Relaxed structures from a DFT study of As on Ga's site in GaN (P63mc)

They can include metastable forms and reference structures, such as a clean host or a free molecule. Learned potentials proposed many of the starting structures, and made any amorphous part.

A periodic cell (AsGa77N78, charge +2), relaxed in HSE06:
156
Lattice="11.1469 -2.7582 5.178 -1.5924 -8.2745 10.356 6.3697 -5.5163 -10.356" pbc="T T T"
N 7.964 -6.424 -8.426
Ga 6.368 -7.351 -7.77
N 6.371 -7.352 -5.819
N 9.551 -7.356 -5.818
N 12.74 -7.355 -5.815
N 4.778 -4.593 -5.818
Ga 6.369 -9.184 -5.187
Ga 4.776 -6.433 -5.183
Ga 7.963 -6.434 -5.179
Ga 11.145 -6.436 -5.181
N 6.366 -9.19 -3.23
N 9.54 -9.215 -3.228
N 12.733 -9.198 -3.226
N 15.922 -9.194 -3.223
N 4.771 -6.432 -3.23
N 7.961 -6.438 -3.228
N 11.143 -6.443 -3.226
N 3.17 -3.657 -3.228
N 6.366 -3.68 -3.227
Ga 4.788 -10.068 -2.57
Ga 7.947 -10.067 -2.571
Ga 11.146 -10.113 -2.585
Ga 14.326 -10.113 -2.587
Ga 9.551 -7.357 -2.591
Ga 12.737 -7.359 -2.59
Ga 15.923 -7.357 -2.59
Ga 6.366 -7.335 -2.589
Ga 4.774 -4.595 -2.59
Ga 7.96 -4.599 -2.591
N 6.37 -12.871 -0.765
N 4.78 -10.112 -0.637
N 7.959 -10.111 -0.639
N 11.145 -10.114 -0.635
N 14.332 -10.116 -0.635
N 3.187 -7.357 -0.638
N 6.369 -7.354 -0.639
N 9.555 -7.354 -0.638
N 12.739 -7.357 -0.636
N 4.776 -4.595 -0.639
N 7.962 -4.597 -0.638
N 11.15 -4.594 -0.625
N 3.189 -1.836 -0.638
Ga 14.327 -11.951 -0.006
Ga 4.735 -11.928 0.001
Ga 8.004 -11.927 0.001
Ga 11.157 -11.947 0.005
Ga 6.37 -9.18 0.013
Ga 9.565 -9.186 0.004
Ga 12.741 -9.195 -0.001
Ga 4.777 -6.434 0.001
Ga 7.962 -6.435 -0.001
Ga 11.149 -6.441 -0.006
Ga 14.33 -6.441 -0.007
Ga 3.187 -3.69 0.005
Ga 6.369 -3.68 -0.001
Ga 9.547 -3.683 -0.008
Ga 1.593 -0.968 0.001
N 4.787 -11.958 1.93
N 7.955 -11.956 1.93
N 9.553 -3.68 1.95
N 9.562 -14.71 1.954
N 11.149 -11.955 1.953
N 14.342 -11.973 1.951
N 3.186 -9.197 1.958
N 6.371 -9.194 1.954
N 9.558 -9.192 1.953
N 12.741 -9.196 1.953
N 1.595 -6.435 1.955
N 4.777 -6.435 1.955
N 7.964 -6.437 1.951
N 11.159 -6.417 1.952
N 3.182 -3.674 1.954
N 6.37 -3.675 1.951
Ga 6.372 -12.87 2.595
Ga 9.557 -12.872 2.59
Ga 12.738 -12.871 2.596
Ga 4.781 -10.113 2.587
Ga 7.963 -10.109 2.589
Ga 11.148 -10.114 2.593
Ga 14.332 -10.113 2.588
Ga 3.189 -7.355 2.585
Ga 6.37 -7.353 2.591
Ga 9.554 -7.354 2.59
Ga 12.739 -7.359 2.594
Ga 1.592 -4.595 2.585
Ga 4.777 -4.595 2.588
Ga 7.947 -4.606 2.59
Ga 11.102 -4.61 2.608
Ga 3.19 -1.837 2.588
Ga 6.374 -1.842 2.591
N 14.333 -15.633 4.541
N 6.37 -12.871 4.537
N 9.551 -12.872 4.539
N 12.741 -12.873 4.545
N 4.777 -10.116 4.537
N 7.961 -10.116 4.538
N 11.147 -10.114 4.546
N 6.366 -7.355 4.544
N 9.554 -7.353 4.541
N 12.739 -7.353 4.544
N 4.776 -4.596 4.541
N 7.962 -4.597 4.541
N 11.145 -4.595 4.541
N 1.588 -10.109 4.553
N 3.178 -7.354 4.554
N 1.589 -4.603 4.553
Ga 1.585 -6.44 5.119
Ga 12.727 -14.707 5.184
Ga 4.778 -11.954 5.177
Ga 7.962 -11.952 5.179
Ga 11.143 -11.954 5.175
Ga 14.322 -11.944 5.184
Ga 3.192 -9.199 5.169
Ga 6.371 -9.195 5.174
Ga 9.551 -9.194 5.173
Ga 12.741 -9.195 5.175
Ga 4.779 -6.432 5.172
Ga 7.959 -6.437 5.178
Ga 11.144 -6.449 5.183
Ga 3.188 -3.677 5.171
Ga 6.367 -3.678 5.178
Ga 9.543 -3.684 5.191
N 12.741 -14.712 7.133
N 7.96 -11.953 7.135
N 11.144 -11.958 7.133
N 3.186 -9.196 7.127
N 6.368 -9.194 7.13
N 9.55 -9.191 7.131
N 4.75 -6.436 7.129
N 7.954 -6.435 7.133
N 11.145 -6.433 7.135
N 1.487 -6.495 7.165
Ga 11.145 -10.114 7.732
Ga 9.55 -12.877 7.761
Ga 12.739 -12.874 7.763
Ga 1.636 -10.125 7.785
Ga 4.791 -10.123 7.767
Ga 7.96 -10.114 7.76
As -0.001 -7.355 7.763
Ga 3.216 -7.388 7.785
Ga 6.365 -7.356 7.763
Ga 9.549 -7.352 7.761
N 4.78 -10.112 9.719
N 7.968 -10.112 9.731
N 11.146 -10.114 9.705
N 3.184 -7.358 9.718
N 6.367 -7.356 9.717
N 9.555 -7.36 9.731
Ga 11.146 -11.945 10.297
Ga 9.561 -9.198 10.297
Ga 3.196 -9.2 10.368
Ga 6.369 -9.191 10.352
N 11.146 -11.833 12.343
N 9.657 -9.253 12.343
N 6.395 -9.194 12.308
Ga 7.93 -10.147 12.964

A periodic cell (AsGa77N78), relaxed in HSE06:
156
Lattice="11.1469 -2.7582 5.178 -1.5924 -8.2745 10.356 6.3697 -5.5163 -10.356" pbc="T T T"
N 7.965 -6.556 -8.293
Ga 6.352 -7.38 -7.723
N 6.35 -7.365 -5.779
N 9.571 -7.369 -5.779
N 12.75 -7.36 -5.815
N 4.757 -4.605 -5.776
Ga 6.367 -9.199 -5.176
Ga 4.767 -6.44 -5.158
Ga 7.961 -6.416 -5.213
Ga 11.157 -6.446 -5.163
N 6.371 -9.206 -3.221
N 9.538 -9.22 -3.217
N 12.73 -9.2 -3.222
N 15.923 -9.193 -3.213
N 11.136 -6.45 -3.215
N 4.771 -6.435 -3.209
N 7.955 -6.44 -3.238
N 3.172 -3.653 -3.217
N 6.365 -3.676 -3.237
Ga 4.792 -10.12 -2.583
Ga 7.949 -10.121 -2.578
Ga 11.142 -10.117 -2.581
Ga 14.328 -10.113 -2.586
Ga 6.371 -7.354 -2.593
Ga 9.538 -7.362 -2.596
Ga 12.727 -7.36 -2.583
Ga 4.776 -4.588 -2.596
Ga 7.955 -4.6 -2.605
Ga 15.89 -7.356 -2.543
N 11.137 -4.598 -0.659
N 4.783 -10.131 -0.638
N 7.963 -10.13 -0.633
N 11.144 -10.115 -0.629
N 14.325 -10.118 -0.631
N 3.188 -7.358 -0.637
N 6.372 -7.366 -0.637
N 9.55 -7.357 -0.639
N 12.735 -7.356 -0.63
N 4.778 -4.595 -0.641
N 7.958 -4.598 -0.644
N 3.172 -1.827 -0.635
Ga 11.145 -11.954 0.007
Ga 14.33 -11.956 -0.004
Ga 3.193 -9.197 0
Ga 6.371 -9.206 0.011
Ga 9.552 -9.192 0.004
Ga 12.737 -9.195 0.004
Ga 4.783 -6.436 -0.008
Ga 7.959 -6.436 -0.004
Ga 11.142 -6.433 -0.011
Ga 14.323 -6.432 0.008
Ga 3.19 -3.674 -0.001
Ga 6.369 -3.676 -0.004
Ga 9.549 -3.681 -0.016
Ga 4.751 -11.936 0.112
Ga 7.993 -11.935 0.115
Ga 1.594 -0.95 0.113
N 6.373 -12.87 0.189
N 3.179 -9.176 1.948
N 1.595 -6.426 1.94
N 4.787 -6.437 1.946
N 11.162 -6.407 1.947
N 9.562 -3.674 1.943
N 9.563 -14.71 1.965
N 11.177 -11.955 1.958
N 14.354 -11.97 1.952
N 6.373 -9.195 1.964
N 9.571 -9.166 1.956
N 12.746 -9.192 1.958
N 7.967 -6.428 1.951
N 3.203 -3.693 1.95
N 6.378 -3.677 1.951
N 4.672 -11.893 2.063
N 8.072 -11.891 2.064
Ga 6.371 -12.87 2.377
Ga 9.592 -12.872 2.633
Ga 12.757 -12.876 2.592
Ga 4.764 -10.085 2.631
Ga 7.982 -10.081 2.631
Ga 11.149 -10.113 2.589
Ga 14.335 -10.12 2.592
Ga 6.376 -7.355 2.588
Ga 12.74 -7.351 2.591
Ga 3.187 -7.346 2.571
Ga 9.565 -7.335 2.586
Ga 1.591 -4.584 2.57
Ga 4.788 -4.604 2.587
Ga 7.966 -4.593 2.589
Ga 11.147 -4.58 2.59
Ga 3.207 -1.866 2.632
Ga 6.381 -1.84 2.588
N 14.351 -15.622 4.537
N 6.366 -12.873 4.48
N 12.75 -12.876 4.543
N 1.598 -10.115 4.528
N 11.149 -10.113 4.544
N 3.187 -7.354 4.527
N 6.37 -7.345 4.543
N 9.558 -7.344 4.539
N 12.741 -7.349 4.541
N 1.59 -4.589 4.526
N 4.781 -4.599 4.543
N 7.974 -4.588 4.543
N 11.164 -4.582 4.536
N 9.573 -12.884 4.575
N 4.775 -10.092 4.576
N 7.961 -10.092 4.573
Ga 4.794 -11.962 5.144
Ga 7.942 -11.964 5.135
Ga 1.587 -6.435 5.095
Ga 12.745 -14.716 5.18
Ga 11.155 -11.955 5.18
Ga 3.179 -9.189 5.18
Ga 6.367 -9.182 5.192
Ga 9.556 -9.185 5.176
Ga 12.744 -9.19 5.167
Ga 4.775 -6.435 5.174
Ga 7.963 -6.428 5.175
Ga 11.148 -6.426 5.175
Ga 3.186 -3.686 5.184
Ga 6.374 -3.679 5.179
Ga 9.568 -3.669 5.19
N 12.716 -14.718 7.131
N 7.951 -11.958 7.108
N 11.147 -11.959 7.128
N 3.171 -9.187 7.135
N 6.357 -9.187 7.141
N 9.545 -9.194 7.125
N 1.53 -6.471 7.051
N 4.75 -6.439 7.131
N 7.947 -6.434 7.129
N 11.131 -6.446 7.125
Ga 9.54 -12.876 7.739
Ga 7.95 -10.125 7.739
Ga 11.147 -10.112 7.719
Ga 12.746 -12.877 7.751
Ga 1.59 -10.098 7.776
Ga 4.77 -10.118 7.763
As -0.003 -7.356 7.791
Ga 3.173 -7.362 7.776
Ga 6.357 -7.353 7.769
Ga 9.543 -7.356 7.751
N 4.768 -10.109 9.721
N 7.952 -10.121 9.697
N 11.146 -10.112 9.663
N 6.366 -7.355 9.721
N 9.552 -7.352 9.705
N 3.172 -7.346 9.721
Ga 11.144 -11.95 10.266
Ga 6.367 -9.196 10.346
Ga 9.552 -9.199 10.268
Ga 3.175 -9.187 10.368
N 11.146 -11.881 12.223
N 9.613 -9.229 12.224
N 6.397 -9.198 12.304
Ga 7.973 -10.123 12.946

A periodic cell (AsGa77N78, charge +2), relaxed in DD-r2SCAN (18.4% exact exchange):
156
Lattice="11.0986 -2.7462 5.1569 -1.5855 -8.2385 10.3138 6.342 -5.4924 -10.3138" pbc="T T T"
N 7.93 -6.395 -8.391
Ga 6.34 -7.319 -7.737
N 6.344 -7.32 -5.795
N 9.51 -7.324 -5.794
N 12.686 -7.323 -5.791
N 4.757 -4.573 -5.794
Ga 6.341 -9.144 -5.165
Ga 4.755 -6.405 -5.161
Ga 7.929 -6.406 -5.157
Ga 11.097 -6.408 -5.159
N 9.499 -9.175 -3.214
N 12.678 -9.157 -3.212
N 15.853 -9.154 -3.21
N 6.339 -9.15 -3.216
N 4.75 -6.404 -3.216
N 7.927 -6.41 -3.214
N 11.095 -6.414 -3.212
N 6.338 -3.664 -3.213
N 3.157 -3.641 -3.214
Ga 11.099 -10.068 -2.574
Ga 14.264 -10.069 -2.576
Ga 4.767 -10.024 -2.559
Ga 7.914 -10.023 -2.561
Ga 6.339 -7.303 -2.578
Ga 9.51 -7.325 -2.58
Ga 12.683 -7.327 -2.579
Ga 15.855 -7.325 -2.578
Ga 4.754 -4.575 -2.579
Ga 7.926 -4.579 -2.58
N 6.343 -12.815 -0.759
N 4.76 -10.068 -0.634
N 7.924 -10.067 -0.636
N 11.097 -10.07 -0.633
N 14.27 -10.071 -0.632
N 3.173 -7.324 -0.635
N 6.342 -7.322 -0.636
N 9.514 -7.322 -0.635
N 12.684 -7.324 -0.634
N 4.755 -4.574 -0.636
N 7.927 -4.577 -0.635
N 11.102 -4.574 -0.622
N 3.175 -1.827 -0.635
Ga 4.715 -11.876 0.003
Ga 7.969 -11.875 0.003
Ga 11.108 -11.895 0.005
Ga 14.265 -11.898 -0.005
Ga 12.686 -9.155 0
Ga 6.342 -9.14 0.013
Ga 9.523 -9.146 0.005
Ga 4.756 -6.406 0.002
Ga 7.928 -6.407 0
Ga 11.101 -6.413 -0.005
Ga 14.268 -6.413 -0.006
Ga 3.173 -3.673 0.006
Ga 6.342 -3.664 0
Ga 9.506 -3.666 -0.007
Ga 1.586 -0.963 0.003
N 9.52 -14.645 1.946
N 4.767 -11.906 1.923
N 7.921 -11.904 1.923
N 11.101 -11.902 1.946
N 14.279 -11.921 1.944
N 6.343 -9.153 1.946
N 9.516 -9.152 1.945
N 12.686 -9.156 1.946
N 1.588 -6.407 1.948
N 4.757 -6.406 1.947
N 7.93 -6.409 1.944
N 11.111 -6.389 1.944
N 3.169 -3.657 1.947
N 6.343 -3.659 1.943
N 9.512 -3.663 1.942
N 3.173 -9.156 1.95
Ga 6.344 -12.813 2.586
Ga 9.515 -12.816 2.581
Ga 12.682 -12.815 2.586
Ga 4.761 -10.069 2.578
Ga 7.929 -10.065 2.579
Ga 11.1 -10.069 2.584
Ga 14.27 -10.07 2.578
Ga 3.175 -7.322 2.575
Ga 6.343 -7.32 2.581
Ga 9.513 -7.321 2.58
Ga 12.684 -7.328 2.584
Ga 1.585 -4.574 2.575
Ga 4.757 -4.575 2.578
Ga 7.913 -4.585 2.58
Ga 11.055 -4.59 2.598
Ga 3.176 -1.828 2.579
Ga 6.347 -1.833 2.581
N 14.271 -15.565 4.522
N 6.343 -12.815 4.52
N 9.51 -12.815 4.521
N 12.686 -12.816 4.527
N 1.581 -10.065 4.535
N 4.757 -10.072 4.52
N 7.927 -10.072 4.52
N 11.099 -10.069 4.528
N 3.165 -7.322 4.536
N 6.339 -7.323 4.526
N 9.513 -7.32 4.523
N 12.684 -7.321 4.526
N 1.582 -4.582 4.535
N 4.756 -4.576 4.523
N 7.928 -4.576 4.522
N 11.097 -4.574 4.523
Ga 3.178 -9.159 5.149
Ga 1.579 -6.412 5.099
Ga 12.672 -14.643 5.164
Ga 4.757 -11.902 5.158
Ga 7.927 -11.9 5.16
Ga 11.095 -11.902 5.155
Ga 14.26 -11.892 5.164
Ga 6.343 -9.155 5.154
Ga 9.51 -9.154 5.153
Ga 12.686 -9.155 5.155
Ga 4.759 -6.403 5.152
Ga 7.925 -6.409 5.158
Ga 11.096 -6.42 5.163
Ga 3.175 -3.66 5.151
Ga 6.34 -3.662 5.158
Ga 9.502 -3.668 5.17
N 12.686 -14.648 7.105
N 7.926 -11.9 7.106
N 11.097 -11.906 7.105
N 3.172 -9.155 7.099
N 6.34 -9.153 7.102
N 9.509 -9.151 7.103
N 1.482 -6.466 7.136
N 4.73 -6.407 7.1
N 7.92 -6.407 7.104
N 11.097 -6.405 7.107
Ga 9.509 -12.821 7.73
Ga 12.685 -12.818 7.732
Ga 4.769 -10.079 7.736
Ga 7.926 -10.07 7.73
Ga 11.097 -10.07 7.702
As -0.001 -7.323 7.732
Ga 6.338 -7.323 7.732
Ga 9.508 -7.319 7.731
Ga 1.629 -10.082 7.754
Ga 3.202 -7.355 7.753
N 4.759 -10.068 9.68
N 7.934 -10.068 9.692
N 11.098 -10.069 9.666
N 3.17 -7.326 9.678
N 6.34 -7.323 9.678
N 9.514 -7.328 9.692
Ga 11.098 -11.893 10.256
Ga 3.182 -9.159 10.326
Ga 6.341 -9.15 10.31
Ga 9.519 -9.157 10.256
N 11.098 -11.783 12.293
N 6.367 -9.153 12.258
N 9.615 -9.212 12.293
Ga 7.896 -10.102 12.912

A periodic cell (AsGa77N78), relaxed in DD-r2SCAN (18.4% exact exchange):
156
Lattice="11.0986 -2.7462 5.1569 -1.5855 -8.2385 10.3138 6.342 -5.4924 -10.3138" pbc="T T T"
N 7.93 -6.53 -8.258
Ga 6.324 -7.348 -7.692
N 6.323 -7.334 -5.757
N 9.53 -7.337 -5.757
N 12.695 -7.328 -5.794
N 4.736 -4.586 -5.754
Ga 6.339 -9.159 -5.156
Ga 7.927 -6.388 -5.194
Ga 4.746 -6.412 -5.139
Ga 11.109 -6.418 -5.144
N 6.343 -9.167 -3.21
N 9.497 -9.181 -3.207
N 12.675 -9.16 -3.211
N 15.854 -9.153 -3.202
N 4.751 -6.408 -3.198
N 7.921 -6.412 -3.228
N 11.088 -6.423 -3.204
N 6.337 -3.659 -3.227
N 3.158 -3.637 -3.206
Ga 4.772 -10.077 -2.574
Ga 7.915 -10.077 -2.569
Ga 11.094 -10.073 -2.573
Ga 14.266 -10.069 -2.578
Ga 6.343 -7.323 -2.584
Ga 9.497 -7.331 -2.588
Ga 12.672 -7.328 -2.575
Ga 4.756 -4.568 -2.588
Ga 7.921 -4.581 -2.597
Ga 15.821 -7.324 -2.534
N 11.089 -4.579 -0.66
N 4.762 -10.089 -0.638
N 7.929 -10.087 -0.633
N 11.096 -10.071 -0.629
N 14.263 -10.074 -0.631
N 3.175 -7.327 -0.637
N 6.344 -7.335 -0.637
N 9.509 -7.325 -0.639
N 12.679 -7.324 -0.629
N 4.757 -4.575 -0.642
N 7.924 -4.578 -0.644
N 3.158 -1.818 -0.635
Ga 11.097 -11.902 0.006
Ga 14.268 -11.904 -0.006
Ga 3.18 -9.157 -0.002
Ga 6.344 -9.167 0.009
Ga 9.511 -9.153 0.002
Ga 12.681 -9.155 0.002
Ga 4.762 -6.408 -0.01
Ga 7.924 -6.409 -0.006
Ga 11.094 -6.406 -0.013
Ga 14.261 -6.404 0.007
Ga 3.176 -3.657 -0.003
Ga 6.341 -3.66 -0.006
Ga 9.508 -3.665 -0.019
Ga 4.731 -11.885 0.113
Ga 7.958 -11.883 0.116
Ga 1.587 -0.945 0.114
N 6.345 -12.814 0.197
N 11.129 -11.903 1.948
N 14.292 -11.918 1.941
N 12.69 -9.153 1.947
N 3.165 -9.136 1.938
N 9.53 -9.126 1.946
N 1.588 -6.397 1.93
N 4.767 -6.409 1.935
N 7.933 -6.4 1.94
N 11.114 -6.379 1.936
N 3.19 -3.677 1.94
N 6.351 -3.661 1.94
N 9.522 -3.658 1.932
N 9.522 -14.646 1.954
N 6.346 -9.155 1.954
N 4.65 -11.84 2.055
N 8.039 -11.838 2.057
Ga 6.344 -12.814 2.365
Ga 9.552 -12.817 2.621
Ga 12.702 -12.82 2.579
Ga 11.101 -10.069 2.577
Ga 14.273 -10.076 2.58
Ga 4.743 -10.04 2.62
Ga 7.948 -10.036 2.619
Ga 3.174 -7.314 2.558
Ga 6.348 -7.322 2.575
Ga 9.524 -7.303 2.574
Ga 12.684 -7.319 2.578
Ga 1.585 -4.563 2.557
Ga 4.768 -4.584 2.574
Ga 7.933 -4.573 2.577
Ga 11.099 -4.56 2.577
Ga 3.194 -1.859 2.62
Ga 6.354 -1.832 2.575
N 14.29 -15.554 4.516
N 6.339 -12.817 4.459
N 12.695 -12.82 4.522
N 1.591 -10.072 4.507
N 11.101 -10.069 4.523
N 3.174 -7.322 4.505
N 6.343 -7.313 4.522
N 9.517 -7.311 4.517
N 12.686 -7.317 4.52
N 1.583 -4.568 4.505
N 4.761 -4.579 4.522
N 7.94 -4.568 4.522
N 11.116 -4.561 4.515
N 9.532 -12.829 4.555
N 4.754 -10.048 4.556
N 7.926 -10.047 4.553
Ga 4.773 -11.91 5.12
Ga 7.908 -11.912 5.111
Ga 12.689 -9.15 5.144
Ga 1.58 -6.407 5.07
Ga 12.691 -14.652 5.157
Ga 11.107 -11.904 5.157
Ga 3.165 -9.149 5.157
Ga 6.34 -9.142 5.17
Ga 9.515 -9.145 5.153
Ga 4.755 -6.407 5.151
Ga 7.929 -6.4 5.152
Ga 11.1 -6.397 5.152
Ga 3.172 -3.67 5.161
Ga 6.347 -3.663 5.156
Ga 9.528 -3.653 5.167
N 1.524 -6.442 7.018
N 12.66 -14.655 7.1
N 7.916 -11.907 7.076
N 11.099 -11.907 7.097
N 9.503 -9.154 7.094
N 3.156 -9.146 7.104
N 6.33 -9.147 7.11
N 4.729 -6.411 7.1
N 7.913 -6.406 7.097
N 11.082 -6.419 7.093
Ga 9.498 -12.82 7.704
Ga 12.691 -12.822 7.717
Ga 1.583 -10.054 7.742
Ga 4.749 -10.074 7.729
Ga 7.915 -10.081 7.705
Ga 11.099 -10.068 7.685
Ga 3.159 -7.33 7.742
Ga 6.33 -7.321 7.735
Ga 9.502 -7.324 7.717
As -0.003 -7.324 7.754
N 11.097 -10.068 9.62
N 4.747 -10.065 9.679
N 7.918 -10.077 9.655
N 3.157 -7.314 9.679
N 6.338 -7.323 9.679
N 9.51 -7.32 9.663
Ga 11.095 -11.898 10.22
Ga 9.51 -9.159 10.222
Ga 6.339 -9.156 10.302
Ga 3.161 -9.147 10.323
N 11.098 -11.83 12.168
N 9.571 -9.189 12.169
N 6.369 -9.158 12.251
Ga 7.939 -10.079 12.892

A periodic cell (AsGa77N78, charge +2), relaxed in r2SCAN:
156
Lattice="11.1433 -2.7573 5.1844 -1.5919 -8.2718 10.3687 6.3676 -5.5145 -10.3687" pbc="T T T"
N 7.962 -6.422 -8.436
Ga 6.366 -7.349 -7.777
N 9.548 -7.353 -5.826
N 12.737 -7.352 -5.823
N 6.37 -7.349 -5.827
N 4.777 -4.591 -5.825
Ga 6.367 -9.181 -5.192
Ga 4.775 -6.431 -5.188
Ga 7.961 -6.432 -5.184
Ga 11.141 -6.434 -5.186
N 6.364 -9.186 -3.234
N 9.538 -9.211 -3.232
N 12.729 -9.194 -3.23
N 15.917 -9.191 -3.228
N 4.769 -6.429 -3.234
N 7.959 -6.436 -3.232
N 11.139 -6.44 -3.23
N 3.17 -3.657 -3.232
N 6.364 -3.679 -3.232
Ga 4.786 -10.063 -2.571
Ga 7.946 -10.062 -2.573
Ga 11.143 -10.109 -2.586
Ga 14.322 -10.11 -2.588
Ga 9.549 -7.354 -2.592
Ga 12.734 -7.356 -2.592
Ga 15.918 -7.355 -2.591
Ga 6.364 -7.332 -2.59
Ga 4.773 -4.593 -2.592
Ga 7.958 -4.597 -2.592
N 6.368 -12.866 -0.757
N 4.779 -10.107 -0.638
N 7.957 -10.106 -0.639
N 11.142 -10.11 -0.637
N 14.328 -10.112 -0.636
N 3.186 -7.354 -0.639
N 6.367 -7.351 -0.64
N 9.552 -7.351 -0.639
N 12.736 -7.354 -0.638
N 4.775 -4.593 -0.64
N 7.96 -4.595 -0.639
N 11.146 -4.592 -0.627
N 3.188 -1.836 -0.639
Ga 4.733 -11.923 0.004
Ga 8.003 -11.922 0.004
Ga 11.154 -11.942 0.007
Ga 14.323 -11.947 -0.004
Ga 6.368 -9.177 0.015
Ga 9.562 -9.182 0.006
Ga 12.737 -9.192 0.001
Ga 4.776 -6.432 0.003
Ga 7.96 -6.433 0.001
Ga 11.146 -6.439 -0.004
Ga 14.325 -6.439 -0.005
Ga 3.186 -3.689 0.007
Ga 6.368 -3.678 0.001
Ga 9.544 -3.681 -0.006
Ga 1.593 -0.968 0.004
N 4.785 -11.954 1.933
N 7.953 -11.951 1.933
N 9.559 -14.704 1.956
N 11.146 -11.95 1.955
N 14.336 -11.968 1.953
N 3.185 -9.193 1.96
N 6.369 -9.19 1.956
N 9.555 -9.188 1.955
N 12.737 -9.193 1.955
N 1.595 -6.433 1.957
N 4.776 -6.432 1.956
N 7.962 -6.435 1.953
N 11.156 -6.416 1.953
N 3.181 -3.673 1.956
N 6.368 -3.674 1.953
N 9.55 -3.678 1.952
Ga 6.37 -12.865 2.599
Ga 9.554 -12.868 2.595
Ga 12.734 -12.867 2.601
Ga 4.78 -10.109 2.592
Ga 7.961 -10.105 2.594
Ga 11.145 -10.11 2.598
Ga 14.327 -10.11 2.593
Ga 3.188 -7.352 2.589
Ga 9.551 -7.351 2.595
Ga 12.736 -7.357 2.599
Ga 6.368 -7.35 2.596
Ga 1.592 -4.593 2.59
Ga 4.776 -4.593 2.593
Ga 7.945 -4.604 2.595
Ga 11.098 -4.61 2.613
Ga 3.189 -1.836 2.593
Ga 6.372 -1.841 2.596
N 14.328 -15.628 4.546
N 6.368 -12.866 4.542
N 9.548 -12.867 4.544
N 12.737 -12.868 4.55
N 4.776 -10.113 4.543
N 7.959 -10.112 4.543
N 6.364 -7.352 4.549
N 9.551 -7.35 4.546
N 12.735 -7.351 4.549
N 4.775 -4.594 4.546
N 7.959 -4.595 4.546
N 11.141 -4.593 4.547
N 1.588 -10.106 4.558
N 11.144 -10.11 4.551
N 3.178 -7.352 4.558
N 1.589 -4.6 4.558
Ga 1.585 -6.437 5.126
Ga 12.723 -14.702 5.193
Ga 4.776 -11.95 5.185
Ga 7.959 -11.948 5.187
Ga 11.139 -11.95 5.183
Ga 14.317 -11.939 5.192
Ga 3.191 -9.196 5.178
Ga 6.369 -9.192 5.182
Ga 9.549 -9.191 5.181
Ga 12.737 -9.192 5.183
Ga 4.778 -6.429 5.18
Ga 7.956 -6.435 5.186
Ga 11.14 -6.447 5.192
Ga 3.188 -3.675 5.179
Ga 6.366 -3.676 5.186
Ga 9.54 -3.683 5.199
N 12.736 -14.707 7.142
N 11.141 -11.954 7.141
N 7.958 -11.949 7.142
N 3.186 -9.193 7.135
N 6.366 -9.191 7.138
N 9.547 -9.188 7.139
N 4.75 -6.433 7.137
N 7.952 -6.433 7.141
N 11.142 -6.431 7.144
N 1.494 -6.489 7.171
Ga 11.142 -10.111 7.743
Ga 9.547 -12.873 7.772
Ga 12.736 -12.87 7.774
Ga 1.636 -10.123 7.796
Ga 4.789 -10.12 7.778
Ga 7.958 -10.11 7.771
As -0.001 -7.352 7.774
Ga 3.216 -7.385 7.796
Ga 6.364 -7.353 7.775
Ga 9.546 -7.349 7.772
N 4.779 -10.109 9.731
N 7.965 -10.109 9.742
N 11.143 -10.11 9.715
N 3.184 -7.356 9.73
N 6.366 -7.353 9.728
N 9.553 -7.357 9.742
Ga 11.142 -11.942 10.311
Ga 9.558 -9.194 10.311
Ga 3.195 -9.196 10.383
Ga 6.367 -9.187 10.366
N 6.392 -9.19 12.322
N 11.143 -11.837 12.355
N 9.648 -9.246 12.355
Ga 7.927 -10.143 12.982
